Relaxed structures from a DFT study of Mn on Ga's site at the threading edge (a-type) dislocation in GaN (P63mc)

They can include metastable forms and reference structures, such as a clean host or a free molecule. Learned potentials proposed many of the starting structures, and made any amorphous part.

The defect in the dipole's cell (Ga339MnN340, net moment 4 μB), relaxed in r2SCAN:
680
Lattice="27.1054 0 -0.0001 1.511 27.6512 -0.0001 0 0 10.3674" pbc="T T T"
Ga 16.187 1.616 -0.001
Ga 19.52 1.556 -0.001
Ga 22.86 1.604 0
Ga 12.818 1.77 0
Ga 26.247 1.752 0
Ga 2.555 1.933 0
Ga 9.426 1.946 -0.001
Ga 4.121 4.734 0.001
Ga 7.866 4.753 0.001
Ga 17.973 9.805 0.001
Ga 21.075 9.769 0.001
Ga 24.167 9.847 0.002
Ga 14.909 9.945 0
Ga 27.196 10.045 0.001
Ga 11.895 10.134 0
Ga 19.519 12.538 0.001
Ga 22.581 12.559 0.002
Ga 16.496 12.692 0
Ga 25.589 12.764 0.001
Ga 13.502 12.9 -0.001
Ga 1.444 13.06 0
Ga 10.527 13.128 0
Ga 4.452 13.269 0
Ga 7.514 13.29 0
Ga 24.017 15.464 0
Ga 26.977 15.77 0.002
Ga 12.083 15.868 0.001
Ga 2.893 15.977 0.003
Ga 9.048 16.018 0.003
Ga 5.968 16.059 0.002
Ga 16.742 18.418 0.001
Ga 25.319 18.48 0.007
Ga 13.708 18.609 0.001
Ga 1.264 18.686 0.006
Ga 10.628 18.75 0.003
Ga 4.374 18.798 0.004
Ga 7.507 18.818 0.003
Ga 18.877 21.112 0.005
Ga 23.179 21.13 0.007
Ga 26.485 21.335 0.002
Ga 2.646 21.489 0.002
Ga 9.119 21.542 0
Ga 5.889 21.558 0.001
Ga 21.027 23.709 0.004
Ga 17.535 23.897 0.01
Ga 24.536 23.912 0.005
Ga 14.149 24.077 -0.001
Ga 27.942 24.099 0.002
Ga 4.194 24.241 0
Ga 10.811 24.226 -0.001
Ga 7.506 24.283 0
Ga 19.344 26.498 0
Ga 22.718 26.499 0
Ga 15.942 26.663 0.002
Ga 26.136 26.664 0.003
Ga 2.44 26.84 0.001
Ga 12.555 26.838 0
Ga 5.833 26.991 -0.001
Ga 9.176 26.99 -0.001
N 17.976 9.811 1.946
N 21.079 9.772 1.945
N 24.173 9.853 1.945
N 14.904 9.954 1.947
N 11.877 10.149 1.946
N 27.211 10.055 1.944
N 3.035 10.379 1.925
N 8.942 10.422 1.925
N 5.987 10.653 1.901
N 19.526 12.547 1.936
N 22.578 12.567 1.936
N 16.502 12.7 1.941
N 25.581 12.778 1.941
N 13.509 12.92 1.945
N 1.435 13.071 1.938
N 10.533 13.141 1.939
N 4.437 13.297 1.931
N 7.526 13.318 1.931
N 21.046 15.256 1.918
N 18.045 15.41 1.93
N 24.017 15.476 1.933
N 15.087 15.689 1.943
N 26.97 15.788 1.943
N 12.09 15.885 1.943
N 2.883 15.994 1.942
N 9.058 16.036 1.941
N 5.969 16.073 1.941
N 19.606 18.032 1.877
N 22.462 18.126 1.913
N 16.71 18.444 1.94
N 25.348 18.502 1.943
N 13.694 18.625 1.944
N 1.275 18.698 1.946
N 4.378 18.803 1.947
N 7.51 18.823 1.947
N 10.627 18.76 1.946
N 18.623 21.216 1.892
N 15.506 21.306 1.947
N 19.522 1.535 1.964
N 16.191 1.592 1.966
N 22.859 1.576 1.965
N 26.249 1.723 1.965
N 12.815 1.75 1.965
N 2.559 1.907 1.968
N 9.42 1.925 1.968
N 5.994 2.086 1.974
N 17.881 4.279 1.96
N 21.166 4.264 1.96
N 24.474 4.334 1.961
N 14.584 4.373 1.961
N 0.731 4.493 1.964
N 11.239 4.537 1.964
N 4.167 4.707 1.972
N 7.816 4.727 1.973
N 19.524 7.007 1.954
N 22.735 7.027 1.954
N 16.321 7.073 1.954
N 25.957 7.142 1.955
N 13.118 7.214 1.956
N 2.093 7.361 1.953
N 9.891 7.416 1.954
N 5.211 7.798 1.952
N 6.78 7.809 1.953
N 23.346 21.145 1.951
N 26.538 21.336 1.953
N 12.323 21.448 1.952
N 2.662 21.481 1.955
N 9.115 21.537 1.954
N 5.893 21.55 1.955
N 21.033 23.657 1.983
N 17.512 23.907 1.972
N 24.542 23.887 1.971
N 14.14 24.064 1.961
N 27.946 24.075 1.963
N 4.193 24.22 1.962
N 10.81 24.21 1.961
N 7.506 24.267 1.961
N 19.351 26.471 1.971
N 22.715 26.466 1.971
N 15.937 26.646 1.966
N 26.136 26.631 1.967
N 2.439 26.81 1.965
N 12.554 26.815 1.964
N 5.829 26.965 1.967
N 9.179 26.967 1.967
Ga 22.037 19.897 2.537
Ga 17.85 0.68 2.592
Ga 21.193 0.676 2.592
Ga 14.469 0.833 2.593
Ga 24.583 0.821 2.593
Ga 0.887 0.997 2.594
Ga 11.083 1.004 2.594
Ga 4.307 1.169 2.591
Ga 7.68 1.171 2.591
Ga 16.215 3.441 2.592
Ga 19.52 3.383 2.592
Ga 22.832 3.423 2.592
Ga 12.878 3.591 2.592
Ga 26.186 3.562 2.593
Ga 2.483 3.749 2.597
Ga 9.497 3.769 2.596
Ga 5.994 3.966 2.597
Ga 17.907 6.122 2.592
Ga 21.135 6.106 2.592
Ga 14.683 6.218 2.592
Ga 24.376 6.175 2.592
Ga 0.531 6.33 2.591
Ga 11.447 6.379 2.591
Ga 3.819 6.531 2.592
Ga 8.174 6.555 2.594
Ga 19.519 8.845 2.594
Ga 16.399 8.915 2.595
Ga 22.652 8.864 2.595
Ga 25.76 8.977 2.596
Ga 13.322 9.058 2.595
Ga 1.701 9.187 2.597
Ga 10.29 9.249 2.597
Ga 4.611 9.555 2.59
Ga 7.378 9.573 2.59
Ga 17.977 11.642 2.594
Ga 21.059 11.6 2.593
Ga 24.137 11.682 2.595
Ga 14.943 11.797 2.594
Ga 27.152 11.898 2.593
Ga 11.946 12.001 2.592
Ga 3.007 12.2 2.593
Ga 8.973 12.244 2.592
Ga 5.988 12.409 2.592
Ga 19.511 14.361 2.589
Ga 22.583 14.379 2.593
Ga 16.495 14.532 2.591
Ga 25.58 14.609 2.592
Ga 13.526 14.77 2.591
Ga 1.435 14.902 2.593
Ga 10.531 14.973 2.592
Ga 4.445 15.102 2.595
Ga 7.507 15.123 2.594
Ga 21.038 17.044 2.578
Ga 18.069 17.228 2.576
Ga 24.004 17.292 2.589
Ga 15.142 17.537 2.59
Ga 26.927 17.624 2.595
Ga 12.122 17.723 2.591
Ga 2.855 17.817 2.595
Ga 5.95 17.894 2.594
Ga 9.055 17.859 2.593
Ga 17.006 20.284 2.571
Ga 25.026 20.312 2.586
Ga 13.87 20.457 2.585
Ga 28.198 20.52 2.588
Ga 4.298 20.63 2.59
Ga 10.697 20.59 2.588
Ga 7.503 20.652 2.59
Ga 19.17 22.926 2.592
Ga 22.88 22.937 2.598
Ga 15.773 23.129 2.583
Ga 26.305 23.155 2.59
Ga 2.555 23.31 2.59
Ga 12.438 23.28 2.587
Ga 5.862 23.384 2.59
Ga 9.145 23.372 2.589
Ga 21.03 25.557 2.59
Ga 17.597 25.732 2.593
Ga 24.466 25.726 2.592
Ga 14.207 25.899 2.591
Ga 27.881 25.908 2.592
Ga 4.165 26.06 2.591
Ga 7.505 26.11 2.591
Ga 10.837 26.052 2.59
Mn 19.675 19.813 2.697
N 17.911 6.127 4.546
N 21.129 6.113 4.546
N 14.708 6.218 4.545
N 24.35 6.18 4.545
N 0.449 6.322 4.541
N 11.532 6.366 4.542
N 3.562 6.49 4.522
N 8.437 6.511 4.522
N 19.516 8.841 4.539
N 16.402 8.905 4.538
N 22.645 8.86 4.538
N 13.34 9.043 4.537
N 25.744 8.966 4.536
N 1.663 9.167 4.532
N 10.332 9.225 4.533
N 4.539 9.54 4.502
N 7.454 9.557 4.503
N 17.968 11.629 4.533
N 21.058 11.59 4.532
N 24.144 11.669 4.533
N 14.937 11.783 4.535
N 27.16 11.881 4.534
N 11.943 11.981 4.536
N 3.004 12.194 4.524
N 8.979 12.238 4.525
N 5.989 12.374 4.513
N 19.502 14.343 4.521
N 22.594 14.362 4.523
N 16.494 14.525 4.53
N 25.593 14.595 4.53
N 13.52 14.75 4.536
N 1.444 14.891 4.532
N 10.525 14.961 4.534
N 4.453 15.085 4.529
N 7.501 15.107 4.529
N 21.05 17.006 4.498
N 18.096 17.244 4.512
N 23.999 17.283 4.516
N 15.157 17.521 4.535
N 26.919 17.613 4.537
N 12.126 17.712 4.539
N 2.854 17.808 4.538
N 5.948 17.888 4.538
N 9.051 17.851 4.538
N 21.842 19.871 4.539
N 17.151 20.259 4.539
N 24.931 20.306 4.544
N 13.914 20.454 4.546
N 28.171 20.523 4.547
N 4.29 20.636 4.546
N 10.707 20.592 4.546
N 7.502 20.657 4.546
N 17.846 0.703 4.559
N 21.196 0.702 4.559
N 14.47 0.855 4.557
N 24.584 0.851 4.556
N 0.886 1.027 4.558
N 11.084 1.029 4.558
N 4.312 1.202 4.562
N 7.675 1.203 4.562
N 19.519 3.399 4.553
N 22.83 3.443 4.553
N 16.216 3.457 4.553
N 12.887 3.605 4.554
N 26.178 3.583 4.553
N 2.47 3.764 4.561
N 9.511 3.78 4.561
N 5.995 4.026 4.574
N 20.28 19.864 4.646
N 19.214 22.954 4.569
N 22.856 22.96 4.57
N 15.788 23.134 4.555
N 26.292 23.171 4.559
N 2.551 23.33 4.554
N 12.442 23.294 4.552
N 5.861 23.4 4.552
N 9.145 23.386 4.551
N 21.033 25.586 4.568
N 17.604 25.749 4.561
N 24.465 25.756 4.559
N 14.208 25.921 4.556
N 27.88 25.938 4.557
N 4.168 26.089 4.557
N 7.505 26.132 4.556
N 10.834 26.077 4.557
Ga 4.885 7.715 5.086
Ga 7.111 7.732 5.087
Ga 16.187 1.616 5.183
Ga 19.52 1.557 5.183
Ga 22.86 1.604 5.183
Ga 12.818 1.771 5.184
Ga 26.247 1.752 5.184
Ga 2.555 1.933 5.184
Ga 9.426 1.946 5.183
Ga 5.995 2.12 5.181
Ga 17.881 4.294 5.182
Ga 21.163 4.281 5.182
Ga 14.59 4.387 5.18
Ga 24.467 4.353 5.181
Ga 0.711 4.507 5.178
Ga 11.261 4.547 5.178
Ga 4.122 4.734 5.184
Ga 7.866 4.753 5.185
Ga 19.522 7.012 5.182
Ga 22.721 7.033 5.182
Ga 16.333 7.076 5.181
Ga 25.912 7.144 5.18
Ga 13.165 7.212 5.179
Ga 1.947 7.352 5.18
Ga 10.042 7.404 5.18
Ga 17.973 9.805 5.185
Ga 21.075 9.769 5.185
Ga 24.167 9.847 5.186
Ga 14.91 9.945 5.184
Ga 27.196 10.045 5.185
Ga 11.895 10.134 5.184
Ga 3.013 10.377 5.18
Ga 8.969 10.419 5.179
Ga 5.99 10.577 5.168
Ga 19.52 12.539 5.185
Ga 22.582 12.558 5.187
Ga 16.497 12.693 5.184
Ga 25.59 12.764 5.185
Ga 13.503 12.9 5.183
Ga 1.444 13.059 5.184
Ga 10.528 13.128 5.184
Ga 4.452 13.269 5.183
Ga 7.515 13.29 5.183
Ga 21.042 15.246 5.185
Ga 18.056 15.42 5.181
Ga 24.021 15.462 5.186
Ga 15.084 15.668 5.183
Ga 26.979 15.77 5.186
Ga 12.084 15.868 5.185
Ga 2.894 15.977 5.187
Ga 9.048 16.018 5.186
Ga 5.969 16.059 5.186
Ga 19.661 18.079 5.202
Ga 22.428 18.102 5.186
Ga 16.746 18.421 5.18
Ga 25.327 18.481 5.192
Ga 13.71 18.609 5.185
Ga 1.267 18.686 5.189
Ga 10.629 18.75 5.186
Ga 4.375 18.798 5.187
Ga 7.508 18.818 5.186
Ga 18.867 21.133 5.198
Ga 23.224 21.139 5.191
Ga 15.586 21.291 5.18
Ga 26.494 21.334 5.184
Ga 12.346 21.449 5.182
Ga 2.649 21.489 5.184
Ga 9.12 21.542 5.184
Ga 5.89 21.558 5.184
Ga 21.031 23.708 5.194
Ga 17.529 23.905 5.187
Ga 24.54 23.918 5.192
Ga 14.148 24.078 5.183
Ga 27.944 24.1 5.186
Ga 4.194 24.242 5.184
Ga 10.811 24.227 5.183
Ga 7.506 24.283 5.184
Ga 19.345 26.499 5.184
Ga 22.718 26.499 5.184
Ga 15.94 26.666 5.186
Ga 26.137 26.665 5.186
Ga 2.44 26.84 5.185
Ga 12.554 26.839 5.184
Ga 5.834 26.991 5.183
Ga 9.176 26.99 5.183
N 19.521 1.534 7.148
N 16.191 1.591 7.149
N 22.858 1.576 7.149
N 12.816 1.748 7.149
N 26.25 1.725 7.148
N 17.881 4.279 7.144
N 21.165 4.264 7.143
N 24.474 4.334 7.145
N 14.584 4.373 7.145
N 0.731 4.494 7.147
N 11.24 4.537 7.148
N 19.524 7.008 7.138
N 22.735 7.029 7.138
N 16.321 7.074 7.138
N 25.957 7.143 7.139
N 13.119 7.214 7.139
N 2.093 7.361 7.136
N 9.891 7.416 7.137
N 5.211 7.798 7.136
N 6.78 7.809 7.136
N 17.977 9.813 7.13
N 21.078 9.775 7.129
N 24.172 9.855 7.129
N 14.905 9.956 7.131
N 11.877 10.149 7.129
N 27.212 10.054 7.128
N 3.035 10.378 7.109
N 8.942 10.422 7.109
N 5.988 10.653 7.085
N 19.527 12.555 7.12
N 22.575 12.576 7.121
N 16.503 12.703 7.125
N 25.582 12.775 7.124
N 13.509 12.919 7.128
N 1.435 13.07 7.122
N 10.533 13.14 7.123
N 4.438 13.297 7.115
N 7.526 13.318 7.115
N 21.039 15.284 7.103
N 18.048 15.424 7.112
N 24.022 15.471 7.117
N 15.086 15.688 7.127
N 26.972 15.785 7.127
N 12.089 15.884 7.127
N 2.885 15.993 7.125
N 9.058 16.035 7.125
N 5.969 16.072 7.125
N 19.573 18.097 7.107
N 22.487 18.125 7.093
N 16.698 18.443 7.118
N 25.361 18.501 7.128
N 13.689 18.625 7.128
N 1.282 18.698 7.13
N 4.381 18.804 7.131
N 7.51 18.823 7.131
N 10.625 18.76 7.13
N 18.591 21.16 7.122
N 23.463 21.178 7.119
N 15.497 21.302 7.131
N 26.573 21.342 7.136
N 12.319 21.449 7.135
N 2.673 21.483 7.137
N 9.115 21.538 7.137
N 5.896 21.551 7.138
N 14.139 24.063 7.145
N 27.952 24.08 7.146
N 4.196 24.222 7.145
N 10.81 24.211 7.144
N 7.506 24.268 7.145
N 2.441 26.812 7.148
N 12.554 26.815 7.148
N 2.559 1.908 7.151
N 9.421 1.925 7.151
N 5.994 2.086 7.158
N 4.168 4.707 7.156
N 7.817 4.727 7.157
N 21.034 23.645 7.167
N 17.515 23.89 7.152
N 24.554 23.901 7.155
N 19.351 26.465 7.155
N 22.715 26.465 7.155
N 15.94 26.64 7.15
N 26.139 26.636 7.15
N 5.83 26.966 7.15
N 9.179 26.967 7.15
Ga 19.913 19.928 7.675
Ga 22.14 19.95 7.678
Ga 17.849 0.677 7.776
Ga 21.192 0.675 7.776
Ga 14.47 0.829 7.777
Ga 24.585 0.824 7.777
Ga 0.888 0.999 7.778
Ga 11.084 1.004 7.777
Ga 4.307 1.169 7.775
Ga 7.68 1.172 7.775
Ga 16.215 3.44 7.776
Ga 19.52 3.382 7.776
Ga 22.831 3.423 7.776
Ga 12.879 3.59 7.776
Ga 26.186 3.564 7.776
Ga 2.483 3.749 7.781
Ga 9.497 3.769 7.78
Ga 5.995 3.966 7.781
Ga 17.907 6.123 7.776
Ga 21.135 6.106 7.776
Ga 14.684 6.218 7.775
Ga 24.375 6.175 7.776
Ga 0.53 6.331 7.775
Ga 11.447 6.379 7.775
Ga 3.819 6.531 7.776
Ga 8.174 6.554 7.777
Ga 19.519 8.846 7.778
Ga 16.4 8.916 7.779
Ga 22.651 8.866 7.779
Ga 25.759 8.979 7.78
Ga 13.322 9.059 7.779
Ga 1.701 9.187 7.781
Ga 10.291 9.249 7.78
Ga 4.611 9.555 7.774
Ga 7.378 9.572 7.773
Ga 17.978 11.645 7.777
Ga 21.058 11.604 7.777
Ga 24.134 11.686 7.778
Ga 14.944 11.799 7.777
Ga 27.153 11.896 7.777
Ga 11.946 12.001 7.776
Ga 3.008 12.199 7.776
Ga 8.973 12.244 7.776
Ga 5.988 12.409 7.776
Ga 19.512 14.372 7.774
Ga 22.577 14.392 7.775
Ga 16.499 14.536 7.773
Ga 25.583 14.606 7.776
Ga 13.526 14.769 7.775
Ga 1.437 14.901 7.777
Ga 10.531 14.973 7.776
Ga 4.446 15.101 7.779
Ga 7.507 15.123 7.778
Ga 21.04 17.079 7.76
Ga 18.053 17.24 7.771
Ga 24.013 17.288 7.774
Ga 15.135 17.535 7.773
Ga 26.935 17.621 7.779
Ga 12.119 17.722 7.775
Ga 2.859 17.816 7.779
Ga 5.952 17.893 7.777
Ga 9.054 17.859 7.777
Ga 16.987 20.264 7.774
Ga 25.075 20.316 7.781
Ga 13.864 20.456 7.769
Ga 28.216 20.521 7.774
Ga 4.304 20.63 7.774
Ga 10.695 20.59 7.772
Ga 7.504 20.652 7.774
Ga 19.161 22.92 7.78
Ga 22.9 22.934 7.779
Ga 15.768 23.122 7.769
Ga 26.312 23.158 7.771
Ga 2.559 23.312 7.773
Ga 12.437 23.28 7.771
Ga 5.863 23.384 7.774
Ga 9.145 23.372 7.773
Ga 21.031 25.55 7.774
Ga 17.599 25.722 7.777
Ga 24.47 25.733 7.777
Ga 14.207 25.897 7.775
Ga 27.883 25.911 7.776
Ga 4.166 26.061 7.775
Ga 7.506 26.11 7.774
Ga 10.838 26.052 7.774
N 17.845 0.702 9.743
N 21.196 0.702 9.743
N 14.47 0.853 9.74
N 24.584 0.85 9.741
N 0.886 1.027 9.742
N 11.085 1.028 9.742
N 4.312 1.202 9.746
N 7.675 1.203 9.746
N 19.519 3.398 9.737
N 22.83 3.443 9.737
N 16.216 3.457 9.737
N 12.887 3.604 9.737
N 26.178 3.583 9.737
N 2.47 3.764 9.745
N 9.511 3.78 9.745
N 17.911 6.127 9.729
N 21.129 6.113 9.729
N 14.708 6.217 9.728
N 24.35 6.18 9.728
N 0.449 6.322 9.725
N 11.532 6.366 9.725
N 3.562 6.49 9.706
N 8.437 6.511 9.706
N 19.516 8.84 9.722
N 16.401 8.905 9.722
N 22.645 8.86 9.722
N 13.339 9.043 9.721
N 25.744 8.967 9.72
N 1.663 9.167 9.716
N 10.332 9.225 9.717
N 4.539 9.54 9.686
N 7.453 9.557 9.687
N 17.967 11.628 9.716
N 21.058 11.589 9.716
N 24.144 11.669 9.716
N 14.937 11.782 9.719
N 27.159 11.881 9.718
N 11.942 11.98 9.72
N 3.004 12.194 9.708
N 8.979 12.237 9.708
N 5.989 12.374 9.696
N 19.5 14.342 9.704
N 22.592 14.362 9.705
N 16.492 14.523 9.712
N 25.59 14.596 9.715
N 13.518 14.749 9.72
N 1.443 14.891 9.716
N 10.524 14.961 9.717
N 4.452 15.085 9.713
N 7.5 15.107 9.713
N 21.045 17 9.67
N 18.081 17.236 9.695
N 23.988 17.287 9.704
N 15.152 17.519 9.719
N 26.915 17.613 9.721
N 12.123 17.711 9.723
N 2.852 17.809 9.722
N 5.947 17.888 9.722
N 9.05 17.851 9.722
N 20.244 19.847 9.715
N 21.807 19.861 9.728
N 17.141 20.248 9.728
N 24.917 20.308 9.74
N 13.912 20.454 9.73
N 28.167 20.523 9.734
N 4.288 20.636 9.731
N 10.706 20.592 9.73
N 7.501 20.657 9.73
N 19.219 22.949 9.742
N 15.79 23.132 9.739
N 26.291 23.171 9.741
N 2.55 23.33 9.737
N 12.442 23.294 9.736
N 5.86 23.4 9.736
N 9.145 23.386 9.735
N 17.605 25.744 9.744
N 24.464 25.754 9.745
N 14.209 25.92 9.74
N 27.879 25.938 9.741
N 4.168 26.089 9.741
N 7.505 26.132 9.739
N 10.834 26.077 9.74
N 5.995 4.025 9.757
N 22.853 22.957 9.751
N 21.032 25.587 9.75
Ga 4.885 7.715 10.27
Ga 7.111 7.732 10.271
Ga 5.995 2.119 10.364
Ga 17.881 4.293 10.365
Ga 21.163 4.28 10.366
Ga 14.59 4.387 10.364
Ga 24.467 4.352 10.364
Ga 0.711 4.507 10.362
Ga 11.261 4.546 10.361
Ga 19.522 7.012 10.366
Ga 22.721 7.033 10.366
Ga 16.332 7.075 10.365
Ga 25.912 7.144 10.364
Ga 13.165 7.212 10.362
Ga 1.946 7.352 10.364
Ga 10.042 7.403 10.364
Ga 3.013 10.377 10.363
Ga 8.969 10.419 10.363
Ga 5.99 10.577 10.352
Ga 21.039 15.247 10.366
Ga 18.054 15.417 10.366
Ga 15.083 15.667 10.366
Ga 19.651 18.083 10.355
Ga 22.408 18.107 10.363
Ga 15.589 21.288 10.361
Ga 12.346 21.449 10.366
